Relaxed surfaces of LiInO2 (I41/amd)

Miller indices refer to the conventional cell with roughly a = 4.3 Å, c = 9.3 Å. A slab's termination, or an adsorbate's site, needn't be the most stable one. Unless it was free, the lattice is the bulk crystal's, which may come from another functional.

A (100) slab (10 In, 10 Li and 20 O atoms), relaxed in r2SCAN+rVV10:
40
Lattice="4.3229 0 0 0 9.1946 0 0 0 22.9857" pbc="T T F"
O 3.242 3.679 7.053
O 1.081 5.515 7.053
Li 3.242 0.887 7.194
O 1.081 1.271 7.167
In 1.081 3.373 7.156
In 3.242 5.821 7.156
O 3.242 7.923 7.167
Li 1.081 8.308 7.194
O 3.242 1.011 9.339
In 1.081 1.171 9.329
O 1.081 3.375 9.32
Li 3.242 3.566 9.333
Li 1.081 5.628 9.333
O 3.242 5.819 9.32
In 3.242 8.024 9.329
O 1.081 8.184 9.339
Li 3.242 1.151 11.493
O 1.081 1.293 11.493
In 1.081 3.446 11.493
O 3.242 3.579 11.493
O 1.081 5.616 11.493
In 3.242 5.748 11.493
O 3.242 7.901 11.493
Li 1.081 8.044 11.493
O 3.242 1.011 13.647
O 1.081 8.184 13.647
In 1.081 1.171 13.657
O 1.081 3.375 13.666
Li 3.242 3.566 13.653
Li 1.081 5.628 13.653
O 3.242 5.819 13.666
In 3.242 8.024 13.657
Li 3.242 0.887 15.791
O 1.081 1.271 15.819
In 1.081 3.373 15.83
In 3.242 5.821 15.83
O 3.242 7.923 15.819
Li 1.081 8.308 15.791
O 3.242 3.679 15.933
O 1.081 5.515 15.933

A (101) slab (6 In, 6 Li and 12 O atoms), relaxed in r2SCAN+rVV10:
24
Lattice="4.3229 0 0 -2.1614 5.0801 0 0 0 25.0982" pbc="T T F"
O 3.242 1.307 7.249
Li 1.081 1.361 7.352
In -1.081 3.112 8.187
O 1.081 3.213 8.278
O -1.081 5.078 8.923
In 3.242 0.169 9.046
O 3.242 2.119 10.103
Li 1.081 2.393 10.204
Li -1.081 4.252 11.091
O 1.081 4.388 11.097
In 3.242 1.266 12.054
O 1.081 1.389 12.12
O -1.081 3.253 12.978
In 1.081 3.376 13.044
O 3.242 0.254 14.001
Li 1.081 0.39 14.007
Li 3.242 2.249 14.894
O 1.081 2.523 14.995
In 1.081 4.473 16.052
O -1.081 4.645 16.175
O 3.242 1.429 16.821
In 1.081 1.53 16.912
Li -1.081 3.281 17.746
O 1.081 3.335 17.849

A (001) slab (6 In, 6 Li and 12 O atoms), relaxed in r2SCAN+rVV10:
24
Lattice="4.3229 0 0 0 4.3229 0 0 0 26.0802" pbc="T T F"
O 2.161 3.242 7.234
In 2.161 1.081 7.26
O 0 1.081 7.376
Li 0 3.242 7.411
O 2.161 1.081 9.423
Li 2.161 3.242 9.406
In 0 1.081 9.582
O 0 3.242 9.681
O 0 1.081 11.741
Li 2.161 1.081 11.882
In 0 3.242 11.875
O 2.161 3.242 12.035
O 0 3.242 14.045
Li 0 1.081 14.198
In 2.161 3.242 14.206
O 2.161 1.081 14.34
O 2.161 3.242 16.4
In 2.161 1.081 16.498
O 0 1.081 16.658
Li 0 3.242 16.674
O 2.161 1.081 18.704
Li 2.161 3.242 18.669
In 0 1.081 18.82
O 0 3.242 18.846

A (105) slab (14 In, 14 Li and 28 O atoms), relaxed in r2SCAN+rVV10:
56
Lattice="4.3229 0 0 -2.1614 11.7443 0 0 0 26.6083" pbc="T T F"
O 1.081 10.306 7.269
O 1.081 0.777 7.368
In 3.242 0.571 7.453
Li -1.081 10.39 7.456
O 1.081 4.11 8.552
Li 3.242 4.095 8.627
In 1.081 9.003 8.894
O 3.242 1.945 8.995
O -1.081 9.127 8.994
In 1.081 2.154 9.217
O 1.081 7.196 9.826
Li -1.081 7.244 9.948
O 1.081 0.342 10.342
In 1.081 5.157 10.371
Li 3.242 0.33 10.539
O 3.242 5.172 10.595
O 1.081 10.086 10.773
In -1.081 10.049 10.991
O 1.081 3.108 11.292
Li 3.242 3.277 11.571
Li 1.081 7.91 11.722
O -1.081 8.101 11.95
In 1.081 1.202 12.27
O 3.242 1.214 12.339
O 1.081 5.941 12.477
In -1.081 6.033 12.635
O -1.081 10.89 13.038
Li 1.081 4.058 13.286
Li 1.081 10.907 13.322
O 3.242 4.075 13.57
In -1.081 8.932 13.973
O 1.081 9.024 14.131
O 1.081 2.007 14.269
In 3.242 2.019 14.338
O -1.081 6.863 14.658
Li 1.081 7.054 14.886
Li -1.081 11.688 15.037
O 3.242 0.112 15.317
In 3.242 4.916 15.618
O 1.081 4.878 15.835
O -1.081 9.793 16.014
Li 1.081 2.89 16.069
In 1.081 9.808 16.237
O 3.242 2.878 16.267
Li -1.081 7.721 16.66
O 1.081 7.769 16.782
In 3.242 1.066 17.391
O 1.081 1.276 17.613
O 3.242 5.838 17.614
In 1.081 5.962 17.714
Li -1.081 10.87 17.981
O 1.081 10.855 18.056
O 3.242 2.444 19.241
In 1.081 2.65 19.155
Li 3.242 4.575 19.153
O 1.081 4.659 19.339

A (100) slab (16 In, 16 Li and 32 O atoms), relaxed in r2SCAN+rVV10 with the first 16 atoms held:
64
Lattice="4.3229 0 0 0 9.1946 0 0 0 29.47" pbc="T T F"
O 3.242 1.026 13.654
In 1.081 1.149 13.654
O 1.081 3.325 13.654
Li 3.242 3.448 13.654
Li 1.081 5.747 13.654
O 3.242 5.87 13.654
In 3.242 8.045 13.654
O 1.081 8.169 13.654
Li 3.242 1.149 15.816
O 1.081 1.273 15.816
In 1.081 3.448 15.816
O 3.242 3.571 15.816
O 1.081 5.623 15.816
In 3.242 5.747 15.816
O 3.242 7.922 15.816
Li 1.081 8.045 15.816
O 3.242 3.679 7.053
O 1.081 5.516 7.053
Li 3.242 0.89 7.191
O 1.081 1.273 7.164
In 1.081 3.375 7.157
In 3.242 5.82 7.157
O 3.242 7.921 7.164
Li 1.081 8.305 7.191
O 3.242 1.013 9.332
In 1.081 1.17 9.326
O 1.081 3.375 9.322
Li 3.242 3.565 9.334
Li 1.081 5.63 9.334
O 3.242 5.82 9.322
In 3.242 8.024 9.326
O 1.081 8.181 9.332
Li 3.242 1.153 11.475
O 1.081 1.282 11.49
In 1.081 3.447 11.497
O 3.242 3.575 11.492
O 1.081 5.62 11.492
In 3.242 5.747 11.497
O 3.242 7.912 11.49
Li 1.081 8.041 11.475
O 3.242 1.023 17.978
In 1.081 1.15 17.973
O 1.081 3.315 17.98
Li 3.242 3.444 17.995
Li 1.081 5.75 17.995
O 3.242 5.88 17.98
In 3.242 8.044 17.973
O 1.081 8.172 17.978
Li 3.242 1.033 20.136
O 1.081 1.223 20.148
In 1.081 3.427 20.144
O 3.242 3.584 20.138
O 1.081 5.611 20.138
In 3.242 5.768 20.144
O 3.242 7.972 20.148
Li 1.081 8.162 20.136
In 1.081 1.223 22.313
O 1.081 3.324 22.306
Li 3.242 3.708 22.279
Li 1.081 5.487 22.279
O 3.242 5.871 22.306
In 3.242 7.972 22.313
O 3.242 0.919 22.417
O 1.081 8.276 22.417
